Relaxed structures from a DFT study of Zr on Ta's site at the coherent twin boundary on (112) in Ta (Im-3m)

They can include metastable forms and reference structures, such as a clean host or a free molecule. Learned potentials proposed many of the starting structures, and made any amorphous part.

A guest at one site (Ta155Zr), relaxed in r2SCAN with the slip held:
156
Lattice="0 -9.348 0 8.5867 4.674 0 0 0 35.1495" pbc="T T T"
Ta 0.497 -7.011 0.645
Ta 3.358 -7.011 0.648
Ta 0.496 -2.337 0.641
Ta 3.359 -2.337 0.645
Ta 6.22 -2.337 0.649
Ta 6.219 2.337 0.647
Ta 2.409 -4.675 1.992
Ta 5.271 -4.676 1.999
Ta 8.135 -4.676 1.994
Ta 2.409 0.001 1.992
Ta 5.271 0.002 1.999
Ta 8.135 0.002 1.994
Ta 1.451 -7.011 3.341
Ta 1.45 -2.337 3.337
Ta 4.315 -2.337 3.344
Ta 7.177 -2.337 3.34
Ta 4.317 2.337 3.348
Ta 7.175 2.337 3.342
Ta 0.492 -4.671 4.688
Ta 3.356 -4.674 4.693
Ta 6.219 -4.679 4.696
Ta 0.492 -0.003 4.688
Ta 3.356 0 4.693
Ta 6.219 0.005 4.696
Ta 2.398 -7.011 6.05
Ta 2.393 -2.337 6.032
Ta 5.251 -2.337 6.047
Ta 8.102 -2.337 6.015
Ta 8.112 2.337 6.043
Ta 5.252 2.337 6.055
Ta 1.452 -4.639 7.335
Ta 1.452 -0.035 7.335
Ta 4.298 -4.673 7.363
Ta 7.159 -4.674 7.364
Ta 4.298 -0.001 7.363
Ta 7.159 0 7.364
Ta 6.249 -2.337 8.75
Zr 0.585 -7.011 8.777
Ta 3.504 -7.011 8.787
Ta 0.58 -2.337 8.767
Ta 3.426 -2.337 8.753
Ta 6.322 2.337 8.773
Ta 4.88 -4.672 10.125
Ta 7.722 -4.692 10.142
Ta 2.038 -4.65 10.125
Ta 2.038 -0.024 10.125
Ta 4.88 -0.002 10.125
Ta 7.722 0.018 10.142
Ta 2.882 -7.011 11.53
Ta 0.009 -2.337 11.532
Ta 2.877 -2.337 11.529
Ta 5.753 -2.337 11.518
Ta 5.737 2.337 11.524
Ta 0.015 -7.011 11.573
Ta 0.965 -4.67 12.84
Ta 3.826 -4.672 12.836
Ta 6.687 -4.676 12.838
Ta 0.965 -0.004 12.84
Ta 3.826 -0.002 12.836
Ta 6.687 0.002 12.838
Ta 1.925 -7.011 14.196
Ta 1.924 -2.337 14.193
Ta 4.79 -2.337 14.186
Ta 7.651 -2.337 14.2
Ta 4.788 2.337 14.185
Ta 7.649 2.337 14.194
Ta 0.024 -4.671 15.542
Ta 2.885 -4.673 15.54
Ta 5.746 -4.675 15.537
Ta 0.024 -0.003 15.542
Ta 2.885 -0.001 15.54
Ta 5.746 0.001 15.537
Ta 0.978 -7.011 16.889
Ta 3.838 -7.011 16.883
Ta 0.977 -2.337 16.892
Ta 3.84 -2.337 16.887
Ta 6.702 -2.337 16.885
Ta 6.7 2.337 16.888
Ta 1.925 -4.674 18.239
Ta 4.787 -4.674 18.236
Ta 7.649 -4.674 18.238
Ta 1.925 0 18.239
Ta 4.787 0 18.236
Ta 7.649 0 18.238
Ta 0.012 -7.011 19.586
Ta 2.874 -7.011 19.585
Ta 0.012 -2.337 19.588
Ta 2.875 -2.337 19.585
Ta 5.737 -2.337 19.585
Ta 5.736 2.337 19.586
Ta 0.967 -4.674 20.935
Ta 3.829 -4.674 20.933
Ta 6.691 -4.675 20.933
Ta 0.967 0 20.935
Ta 3.829 0 20.933
Ta 6.691 0.001 20.933
Ta 1.925 -7.011 22.283
Ta 1.926 -2.337 22.283
Ta 4.787 -2.337 22.282
Ta 7.649 -2.337 22.282
Ta 4.787 2.337 22.283
Ta 7.65 2.337 22.283
Ta 0.029 -4.674 23.636
Ta 2.891 -4.674 23.635
Ta 5.753 -4.674 23.635
Ta 0.029 0 23.636
Ta 2.891 0 23.635
Ta 5.753 0 23.635
Ta 0.98 -7.011 24.941
Ta 3.842 -7.011 24.941
Ta 0.98 -2.337 24.941
Ta 3.842 -2.337 24.941
Ta 6.704 -2.337 24.941
Ta 6.704 2.337 24.94
Ta 1.835 -4.674 26.342
Ta 4.697 -4.674 26.343
Ta 7.56 -4.674 26.343
Ta 1.835 0 26.342
Ta 4.697 0 26.343
Ta 7.56 0 26.343
Ta 0.406 -7.011 27.689
Ta 3.268 -7.011 27.69
Ta 0.406 -2.337 27.689
Ta 3.268 -2.337 27.69
Ta 6.13 -2.337 27.69
Ta 6.13 2.337 27.69
Ta 2.413 -4.674 29.091
Ta 5.275 -4.674 29.091
Ta 8.138 -4.674 29.091
Ta 2.413 0 29.091
Ta 5.275 0 29.091
Ta 8.138 0 29.091
Ta 1.463 -7.011 30.396
Ta 1.463 -2.337 30.396
Ta 4.325 -2.337 30.397
Ta 7.187 -2.337 30.398
Ta 4.325 2.337 30.397
Ta 7.187 2.337 30.396
Ta 0.498 -4.674 31.749
Ta 3.36 -4.674 31.75
Ta 0.498 0 31.749
Ta 3.36 0 31.75
Ta 6.222 -4.674 31.75
Ta 6.222 0 31.75
Ta 2.401 -7.011 33.098
Ta 2.402 -2.337 33.098
Ta 5.264 -2.337 33.1
Ta 8.126 -2.337 33.098
Ta 5.263 2.337 33.099
Ta 8.125 2.337 33.097
Ta 1.446 -4.674 34.445
Ta 4.308 -4.674 34.447
Ta 7.17 -4.674 34.446
Ta 1.446 0 34.445
Ta 4.308 0 34.447
Ta 7.17 0 34.446

A guest at one site (Ta155Zr), relaxed in r2SCAN with the slip held:
156
Lattice="0 -9.348 0 8.5867 4.674 0 0 0 35.1495" pbc="T T T"
Ta 0.495 -7.008 0.644
Ta 3.355 -7.011 0.643
Ta 0.495 -2.34 0.644
Ta 3.355 -2.337 0.643
Ta 6.217 -2.335 0.647
Ta 6.217 2.335 0.647
Ta 2.403 -4.674 1.99
Ta 5.268 -4.674 1.991
Ta 8.132 -4.674 1.985
Ta 2.411 0 1.998
Ta 5.275 0 1.998
Ta 8.128 0 1.996
Ta 1.452 -7.009 3.344
Ta 1.452 -2.339 3.344
Ta 4.315 -2.34 3.341
Ta 7.181 -2.336 3.345
Ta 4.315 2.34 3.341
Ta 7.181 2.336 3.345
Ta 0.483 0 4.644
Ta 0.495 -4.674 4.698
Ta 3.362 -4.674 4.683
Ta 6.218 -4.674 4.689
Ta 3.367 0 4.697
Ta 6.223 0 4.698
Ta 2.409 -6.971 6.033
Ta 2.409 -2.377 6.033
Ta 5.261 -2.345 6.047
Ta 5.261 2.345 6.047
Ta 8.12 -2.341 6.057
Ta 8.12 2.341 6.057
Ta 4.372 0 7.346
Ta 1.433 -4.674 7.369
Ta 4.295 -4.674 7.362
Ta 7.112 -4.674 7.359
Zr 1.462 0 7.38
Ta 7.171 0 7.366
Ta 0.58 -6.974 8.813
Ta 3.452 -7 8.769
Ta 0.58 -2.374 8.813
Ta 3.452 -2.348 8.769
Ta 6.312 -2.345 8.766
Ta 6.312 2.345 8.766
Ta 2.015 -4.674 10.131
Ta 4.877 -4.674 10.12
Ta 7.737 -4.674 10.138
Ta 4.854 0 10.106
Ta 7.725 0 10.125
Ta 2.002 0 10.186
Ta 0.006 -7.008 11.538
Ta 2.867 -7.006 11.53
Ta 0.006 -2.34 11.538
Ta 2.867 -2.342 11.53
Ta 5.728 -2.333 11.523
Ta 5.728 2.333 11.523
Ta 0.96 -4.674 12.844
Ta 3.822 -4.674 12.834
Ta 6.679 -4.674 12.834
Ta 0.955 0 12.847
Ta 3.82 0 12.83
Ta 6.681 0 12.829
Ta 1.926 -7.009 14.194
Ta 1.926 -2.339 14.194
Ta 4.788 -2.337 14.187
Ta 7.648 -2.335 14.19
Ta 4.788 2.337 14.187
Ta 7.648 2.335 14.19
Ta 0.023 -4.674 15.543
Ta 2.886 -4.674 15.541
Ta 5.747 -4.674 15.536
Ta 0.022 0 15.541
Ta 2.886 0 15.539
Ta 5.747 0 15.532
Ta 0.979 -7.011 16.889
Ta 3.841 -7.011 16.887
Ta 0.979 -2.337 16.889
Ta 3.841 -2.337 16.887
Ta 6.703 -2.337 16.885
Ta 6.703 2.337 16.885
Ta 1.928 -4.674 18.238
Ta 4.791 -4.674 18.235
Ta 7.653 -4.674 18.236
Ta 1.928 0 18.236
Ta 4.791 0 18.234
Ta 7.653 0 18.237
Ta 0.016 -7.011 19.586
Ta 2.879 -7.011 19.585
Ta 0.016 -2.337 19.586
Ta 2.879 -2.337 19.585
Ta 5.741 -2.337 19.584
Ta 5.741 2.337 19.584
Ta 0.972 -4.674 20.934
Ta 3.834 -4.674 20.932
Ta 6.696 -4.674 20.931
Ta 0.971 0 20.933
Ta 3.834 0 20.933
Ta 6.696 0 20.932
Ta 1.93 -7.011 22.282
Ta 1.93 -2.337 22.282
Ta 4.792 -2.337 22.281
Ta 7.654 -2.337 22.281
Ta 4.792 2.337 22.281
Ta 7.654 2.337 22.281
Ta 0.033 -4.674 23.634
Ta 2.896 -4.674 23.635
Ta 5.758 -4.674 23.634
Ta 0.033 0 23.634
Ta 2.896 0 23.634
Ta 5.758 0 23.634
Ta 0.984 -7.01 24.94
Ta 3.846 -7.011 24.94
Ta 0.984 -2.337 24.94
Ta 3.846 -2.337 24.94
Ta 6.708 -2.337 24.94
Ta 6.708 2.337 24.94
Ta 1.838 -4.674 26.342
Ta 4.7 -4.674 26.341
Ta 7.562 -4.674 26.341
Ta 1.837 0 26.341
Ta 4.7 0 26.342
Ta 7.562 0 26.341
Ta 0.404 -7.011 27.688
Ta 3.266 -7.011 27.688
Ta 0.404 -2.337 27.688
Ta 3.266 -2.337 27.688
Ta 6.128 -2.337 27.688
Ta 6.128 2.337 27.688
Ta 2.411 -4.674 29.091
Ta 5.273 -4.674 29.09
Ta 8.135 -4.674 29.091
Ta 2.411 0 29.089
Ta 5.273 0 29.09
Ta 8.136 0 29.09
Ta 1.459 -7.012 30.395
Ta 1.459 -2.336 30.395
Ta 4.322 -2.337 30.396
Ta 7.184 -2.337 30.396
Ta 4.322 2.337 30.396
Ta 7.184 2.337 30.396
Ta 0.492 -4.674 31.747
Ta 3.356 -4.674 31.748
Ta 6.218 -4.674 31.749
Ta 0.493 0 31.748
Ta 3.355 0 31.749
Ta 6.217 0 31.748
Ta 2.398 -7.011 33.097
Ta 2.398 -2.337 33.097
Ta 5.259 -2.336 33.098
Ta 8.122 -2.337 33.097
Ta 5.259 2.336 33.098
Ta 8.122 2.337 33.097
Ta 1.441 -4.674 34.442
Ta 4.305 -4.674 34.443
Ta 7.166 -4.674 34.448
Ta 1.443 0 34.447
Ta 4.304 0 34.449
Ta 7.164 0 34.445

A guest at one site (Ta155Zr), relaxed in r2SCAN with the slip held:
156
Lattice="0 -9.348 0 8.5867 4.674 0 0 0 35.1495" pbc="T T T"
Ta 0.494 -7.011 0.634
Ta 3.359 -7.011 0.64
Ta 0.494 -2.337 0.644
Ta 3.356 -2.337 0.64
Ta 6.219 -2.337 0.645
Ta 6.223 2.337 0.648
Ta 2.408 -4.672 1.99
Ta 5.272 -4.672 1.994
Ta 8.134 -4.676 1.994
Ta 2.408 -0.002 1.99
Ta 5.272 -0.002 1.994
Ta 8.134 0.002 1.994
Ta 1.442 -7.011 3.295
Ta 1.455 -2.337 3.344
Ta 4.323 -2.337 3.335
Ta 7.181 -2.337 3.349
Ta 4.324 2.337 3.341
Ta 7.182 2.337 3.347
Ta 0.491 -4.674 4.695
Ta 6.222 -4.675 4.701
Ta 3.375 -4.634 4.673
Ta 0.491 0 4.695
Ta 3.375 -0.04 4.673
Ta 6.222 0.001 4.701
Zr 2.391 -7.011 6.06
Ta 2.39 -2.337 6.056
Ta 5.243 -2.337 6.059
Ta 8.067 -2.337 6.065
Ta 5.301 2.337 6.059
Ta 8.124 2.337 6.057
Ta 4.298 -4.678 7.371
Ta 7.159 -4.673 7.371
Ta 1.419 -4.635 7.39
Ta 1.419 -0.039 7.39
Ta 4.298 0.004 7.371
Ta 7.159 -0.001 7.371
Ta 0.571 -7.011 8.778
Ta 3.47 -7.011 8.824
Ta 0.58 -2.337 8.787
Ta 3.447 -2.337 8.775
Ta 6.306 -2.337 8.778
Ta 6.315 2.337 8.78
Ta 2.015 -4.672 10.128
Ta 4.878 -4.673 10.13
Ta 7.738 -4.675 10.128
Ta 2.015 -0.002 10.128
Ta 4.878 -0.001 10.13
Ta 7.738 0.001 10.128
Ta 0.008 -7.011 11.525
Ta 2.872 -7.011 11.536
Ta 0.007 -2.337 11.537
Ta 2.868 -2.337 11.529
Ta 5.732 -2.337 11.528
Ta 5.732 2.337 11.53
Ta 0.959 -4.674 12.835
Ta 3.822 -4.674 12.837
Ta 6.684 -4.674 12.836
Ta 0.959 0 12.835
Ta 3.822 0 12.837
Ta 6.684 0 12.836
Ta 1.924 -7.011 14.19
Ta 1.926 -2.337 14.19
Ta 4.789 -2.337 14.189
Ta 7.65 -2.337 14.189
Ta 4.788 2.337 14.19
Ta 7.649 2.337 14.189
Ta 0.022 -4.674 15.538
Ta 2.884 -4.674 15.538
Ta 5.747 -4.673 15.538
Ta 0.022 0 15.538
Ta 2.884 0 15.538
Ta 5.747 -0.001 15.538
Ta 0.978 -7.011 16.885
Ta 3.84 -7.011 16.886
Ta 0.977 -2.337 16.886
Ta 3.84 -2.337 16.886
Ta 6.702 -2.337 16.886
Ta 6.702 2.337 16.886
Ta 1.927 -4.674 18.235
Ta 4.789 -4.674 18.235
Ta 7.651 -4.674 18.235
Ta 1.927 0 18.235
Ta 4.789 0 18.235
Ta 7.651 0 18.235
Ta 0.014 -7.011 19.584
Ta 2.876 -7.011 19.583
Ta 0.014 -2.337 19.584
Ta 2.876 -2.337 19.584
Ta 5.739 -2.337 19.584
Ta 5.738 2.337 19.584
Ta 0.969 -4.674 20.931
Ta 3.831 -4.674 20.932
Ta 6.694 -4.674 20.931
Ta 0.969 0 20.931
Ta 3.831 0 20.932
Ta 6.694 0 20.931
Ta 1.928 -7.011 22.28
Ta 1.928 -2.337 22.28
Ta 4.79 -2.337 22.28
Ta 7.652 -2.337 22.28
Ta 4.79 2.337 22.28
Ta 7.652 2.337 22.28
Ta 0.031 -4.674 23.633
Ta 2.894 -4.674 23.633
Ta 5.756 -4.674 23.633
Ta 0.031 0 23.633
Ta 2.894 0 23.633
Ta 5.756 0 23.633
Ta 0.982 -7.011 24.938
Ta 3.844 -7.011 24.938
Ta 0.982 -2.337 24.938
Ta 3.844 -2.337 24.939
Ta 6.706 -2.337 24.939
Ta 6.707 2.337 24.939
Ta 1.837 -4.674 26.34
Ta 4.7 -4.674 26.34
Ta 7.562 -4.674 26.34
Ta 1.837 0 26.34
Ta 4.7 0 26.34
Ta 7.562 0 26.34
Ta 0.405 -7.011 27.688
Ta 3.268 -7.011 27.686
Ta 0.406 -2.337 27.686
Ta 3.268 -2.337 27.687
Ta 6.13 -2.337 27.687
Ta 6.13 2.337 27.687
Ta 2.413 -4.674 29.088
Ta 5.276 -4.674 29.089
Ta 8.137 -4.674 29.089
Ta 2.413 0 29.088
Ta 5.276 0 29.089
Ta 8.137 0 29.089
Ta 1.463 -7.011 30.394
Ta 1.461 -2.337 30.392
Ta 4.324 -2.337 30.394
Ta 7.187 -2.337 30.395
Ta 4.325 2.337 30.394
Ta 7.186 2.337 30.394
Ta 0.497 -4.674 31.746
Ta 3.359 -4.674 31.746
Ta 6.221 -4.674 31.747
Ta 0.497 0 31.746
Ta 3.359 0 31.746
Ta 6.221 0 31.747
Ta 2.401 -7.011 33.095
Ta 2.4 -2.337 33.092
Ta 5.263 -2.337 33.095
Ta 8.124 -2.337 33.097
Ta 5.263 2.337 33.099
Ta 8.123 2.337 33.097
Ta 1.445 -4.672 34.442
Ta 4.307 -4.673 34.443
Ta 7.168 -4.675 34.447
Ta 1.445 -0.002 34.442
Ta 4.307 0 34.443
Ta 7.168 0.001 34.447

A guest at one site (Ta155Zr), relaxed in r2SCAN with the slip held:
156
Lattice="0 -9.348 0 8.5867 4.674 0 0 0 35.1495" pbc="T T T"
Ta 0.495 -7.012 0.647
Ta 3.377 -6.969 0.625
Ta 3.377 -2.379 0.625
Ta 0.495 -2.335 0.647
Ta 6.224 -2.336 0.65
Ta 6.224 2.336 0.65
Ta 2.409 -4.674 2.005
Ta 5.262 -4.674 2.004
Ta 8.079 -4.674 2.004
Zr 2.412 0 2.011
Ta 5.327 0 2.004
Ta 8.142 0 2.006
Ta 1.432 -6.968 3.384
Ta 1.432 -2.38 3.384
Ta 4.314 -2.335 3.361
Ta 7.172 -2.339 3.358
Ta 4.314 2.335 3.361
Ta 7.172 2.339 3.358
Ta 0.485 -4.674 4.725
Ta 3.354 -4.674 4.714
Ta 6.212 -4.674 4.712
Ta 0.483 0 4.713
Ta 6.214 0 4.713
Ta 3.366 0 4.767
Ta 2.387 -7.008 6.073
Ta 2.387 -2.34 6.073
Ta 5.249 -2.34 6.07
Ta 8.111 -2.336 6.069
Ta 5.249 2.34 6.07
Ta 8.111 2.336 6.069
Ta 1.438 -4.674 7.381
Ta 4.3 -4.674 7.377
Ta 7.157 -4.674 7.373
Ta 1.436 0 7.379
Ta 4.301 0 7.383
Ta 7.161 0 7.375
Ta 0.581 -7.011 8.78
Ta 3.443 -7.01 8.779
Ta 0.581 -2.337 8.78
Ta 3.443 -2.338 8.779
Ta 6.308 -2.338 8.776
Ta 6.308 2.338 8.776
Ta 2.013 -4.674 10.127
Ta 4.876 -4.674 10.125
Ta 7.739 -4.674 10.123
Ta 2.014 0 10.126
Ta 4.877 0 10.125
Ta 7.739 0 10.125
Ta 0.007 -7.011 11.526
Ta 2.87 -7.011 11.528
Ta 0.007 -2.337 11.526
Ta 2.87 -2.337 11.528
Ta 5.732 -2.337 11.527
Ta 5.732 2.337 11.527
Ta 0.959 -4.674 12.833
Ta 3.822 -4.674 12.833
Ta 6.683 -4.674 12.832
Ta 0.959 0 12.832
Ta 3.821 0 12.832
Ta 6.683 0 12.832
Ta 1.925 -7.011 14.185
Ta 1.925 -2.337 14.185
Ta 4.787 -2.337 14.185
Ta 7.649 -2.337 14.185
Ta 4.787 2.337 14.185
Ta 7.649 2.337 14.185
Ta 0.022 -4.674 15.534
Ta 2.884 -4.674 15.534
Ta 5.746 -4.674 15.534
Ta 0.022 0 15.534
Ta 2.884 0 15.534
Ta 5.746 0 15.534
Ta 0.977 -7.011 16.881
Ta 3.84 -7.011 16.882
Ta 0.977 -2.337 16.881
Ta 3.84 -2.337 16.882
Ta 6.702 -2.337 16.882
Ta 6.702 2.337 16.882
Ta 1.927 -4.674 18.231
Ta 4.789 -4.674 18.231
Ta 7.651 -4.674 18.231
Ta 1.927 0 18.231
Ta 4.789 0 18.231
Ta 7.651 0 18.23
Ta 0.014 -7.011 19.58
Ta 2.876 -7.011 19.58
Ta 0.014 -2.337 19.58
Ta 2.876 -2.337 19.58
Ta 5.738 -2.337 19.58
Ta 5.738 2.337 19.58
Ta 0.969 -4.674 20.927
Ta 3.832 -4.674 20.927
Ta 6.694 -4.674 20.927
Ta 0.969 0 20.928
Ta 3.832 0 20.927
Ta 6.694 0 20.927
Ta 1.928 -7.011 22.276
Ta 1.928 -2.337 22.276
Ta 4.791 -2.337 22.276
Ta 7.653 -2.337 22.276
Ta 4.791 2.337 22.276
Ta 7.653 2.337 22.276
Ta 0.032 -4.674 23.629
Ta 2.894 -4.674 23.629
Ta 5.756 -4.674 23.629
Ta 0.032 0 23.629
Ta 2.894 0 23.628
Ta 5.756 0 23.629
Ta 0.983 -7.011 24.934
Ta 3.845 -7.011 24.934
Ta 0.983 -2.337 24.934
Ta 3.845 -2.337 24.934
Ta 6.707 -2.337 24.935
Ta 6.707 2.337 24.935
Ta 1.838 -4.674 26.335
Ta 4.7 -4.674 26.335
Ta 7.564 -4.674 26.337
Ta 1.839 0 26.335
Ta 4.701 0 26.336
Ta 7.563 0 26.336
Ta 0.408 -7.011 27.683
Ta 3.271 -7.011 27.682
Ta 0.408 -2.337 27.683
Ta 3.271 -2.337 27.682
Ta 6.132 -2.337 27.683
Ta 6.132 2.337 27.683
Ta 2.415 -4.674 29.081
Ta 5.278 -4.674 29.084
Ta 8.138 -4.674 29.087
Ta 2.416 0 29.084
Ta 5.278 0 29.087
Ta 8.14 0 29.085
Ta 1.466 -7.009 30.389
Ta 1.466 -2.339 30.389
Ta 4.327 -2.337 30.389
Ta 7.188 -2.336 30.393
Ta 4.327 2.337 30.389
Ta 7.188 2.336 30.393
Ta 0.497 -4.674 31.744
Ta 3.358 -4.674 31.74
Ta 6.222 -4.674 31.743
Ta 0.497 0 31.734
Ta 3.362 0 31.742
Ta 6.227 0 31.747
Ta 2.402 -7.009 33.091
Ta 2.402 -2.339 33.091
Ta 5.266 -2.339 33.094
Ta 8.128 -2.335 33.094
Ta 5.266 2.339 33.094
Ta 8.128 2.335 33.094
Ta 1.447 -4.674 34.444
Ta 4.315 -4.674 34.435
Ta 7.171 -4.674 34.445
Ta 1.432 0 34.396
Ta 4.317 0 34.443
Ta 7.174 0 34.446

A guest at one site (Ta155Zr), relaxed in r2SCAN with the slip held:
156
Lattice="0 -9.348 0 8.5867 4.674 0 0 0 35.1495" pbc="T T T"
Zr 0.495 -7.011 0.655
Ta 3.411 -7.011 0.657
Ta 0.495 -2.337 0.655
Ta 3.348 -2.337 0.654
Ta 6.167 -2.337 0.653
Ta 6.229 2.337 0.656
Ta 2.409 -4.675 2.013
Ta 5.267 -4.672 2.009
Ta 8.114 -4.717 2.034
Ta 2.409 0.001 2.013
Ta 5.267 -0.002 2.009
Ta 8.114 0.043 2.034
Ta 1.465 -7.011 3.414
Ta 1.451 -2.337 3.364
Ta 4.31 -2.337 3.362
Ta 7.168 -2.337 3.363
Ta 4.313 2.337 3.362
Ta 7.169 2.337 3.375
Ta 0.493 -4.672 4.719
Ta 3.354 -4.671 4.715
Ta 6.216 -4.675 4.715
Ta 0.493 -0.002 4.719
Ta 3.354 -0.003 4.715
Ta 6.216 0.001 4.715
Ta 2.391 -7.011 6.078
Ta 2.391 -2.337 6.07
Ta 5.248 -2.337 6.066
Ta 8.112 -2.337 6.071
Ta 5.253 2.337 6.069
Ta 8.116 2.337 6.074
Ta 1.438 -4.672 7.377
Ta 4.302 -4.673 7.373
Ta 7.163 -4.674 7.377
Ta 1.438 -0.002 7.377
Ta 4.302 -0.001 7.373
Ta 7.163 0 7.377
Ta 0.583 -7.011 8.777
Ta 3.447 -7.011 8.776
Ta 0.584 -2.337 8.78
Ta 3.447 -2.337 8.776
Ta 6.308 -2.337 8.774
Ta 6.308 2.337 8.778
Ta 2.015 -4.674 10.125
Ta 4.878 -4.673 10.124
Ta 7.74 -4.674 10.125
Ta 2.015 0 10.125
Ta 4.878 -0.001 10.124
Ta 7.74 0 10.125
Ta 0.009 -7.011 11.526
Ta 2.871 -7.011 11.526
Ta 0.008 -2.337 11.527
Ta 2.871 -2.337 11.526
Ta 5.733 -2.337 11.525
Ta 5.733 2.337 11.525
Ta 0.959 -4.674 12.831
Ta 3.821 -4.674 12.831
Ta 6.683 -4.674 12.831
Ta 0.959 0 12.831
Ta 3.821 0 12.831
Ta 6.683 0 12.831
Ta 1.925 -7.011 14.184
Ta 1.925 -2.337 14.184
Ta 4.787 -2.337 14.184
Ta 7.65 -2.337 14.184
Ta 4.787 2.337 14.184
Ta 7.649 2.337 14.184
Ta 0.022 -4.674 15.533
Ta 2.884 -4.674 15.533
Ta 5.746 -4.674 15.533
Ta 0.022 0 15.533
Ta 2.884 0 15.533
Ta 5.746 0 15.533
Ta 0.977 -7.011 16.88
Ta 3.839 -7.011 16.88
Ta 0.977 -2.337 16.88
Ta 3.84 -2.337 16.881
Ta 6.702 -2.337 16.881
Ta 6.702 2.337 16.88
Ta 1.926 -4.674 18.229
Ta 4.789 -4.674 18.229
Ta 7.651 -4.674 18.229
Ta 1.926 0 18.229
Ta 4.789 0 18.229
Ta 7.651 0 18.229
Ta 0.014 -7.011 19.578
Ta 2.876 -7.011 19.578
Ta 0.014 -2.337 19.578
Ta 2.876 -2.337 19.578
Ta 5.738 -2.337 19.578
Ta 5.738 2.337 19.578
Ta 0.969 -4.674 20.926
Ta 3.831 -4.674 20.926
Ta 6.693 -4.674 20.926
Ta 0.969 0 20.926
Ta 3.831 0 20.926
Ta 6.693 0 20.926
Ta 1.928 -7.011 22.275
Ta 1.928 -2.337 22.275
Ta 4.79 -2.337 22.275
Ta 7.652 -2.337 22.275
Ta 4.79 2.337 22.275
Ta 7.652 2.337 22.275
Ta 0.031 -4.674 23.628
Ta 2.894 -4.674 23.628
Ta 5.756 -4.674 23.628
Ta 0.031 0 23.628
Ta 2.894 0 23.628
Ta 5.756 0 23.628
Ta 0.982 -7.011 24.933
Ta 3.844 -7.011 24.933
Ta 0.983 -2.337 24.932
Ta 3.845 -2.337 24.933
Ta 6.707 -2.337 24.933
Ta 6.707 2.337 24.933
Ta 1.838 -4.674 26.334
Ta 4.7 -4.675 26.335
Ta 7.562 -4.674 26.334
Ta 1.838 0 26.334
Ta 4.7 0.001 26.335
Ta 7.562 0 26.334
Ta 0.408 -7.011 27.682
Ta 3.27 -7.011 27.685
Ta 0.406 -2.337 27.678
Ta 3.269 -2.337 27.681
Ta 6.13 -2.337 27.683
Ta 6.131 2.337 27.683
Ta 2.415 -4.674 29.082
Ta 5.275 -4.675 29.086
Ta 8.14 -4.676 29.082
Ta 2.415 0 29.082
Ta 5.275 0.001 29.086
Ta 8.14 0.002 29.082
Ta 1.465 -7.011 30.388
Ta 1.461 -2.337 30.385
Ta 4.324 -2.337 30.39
Ta 7.186 -2.337 30.381
Ta 4.33 2.337 30.393
Ta 7.187 2.337 30.389
Ta 0.498 -4.672 31.74
Ta 3.362 -4.673 31.744
Ta 6.223 -4.677 31.743
Ta 0.498 -0.002 31.74
Ta 3.362 -0.001 31.744
Ta 6.223 0.003 31.743
Ta 8.113 -2.337 33.045
Ta 2.41 -7.011 33.096
Ta 2.408 -2.337 33.084
Ta 5.264 -2.337 33.096
Ta 5.267 2.337 33.097
Ta 8.126 2.337 33.095
Ta 4.31 -4.676 34.45
Ta 7.168 -4.673 34.446
Ta 1.463 -4.631 34.425
Ta 1.463 -0.043 34.425
Ta 4.31 0.002 34.45
Ta 7.168 -0.001 34.446
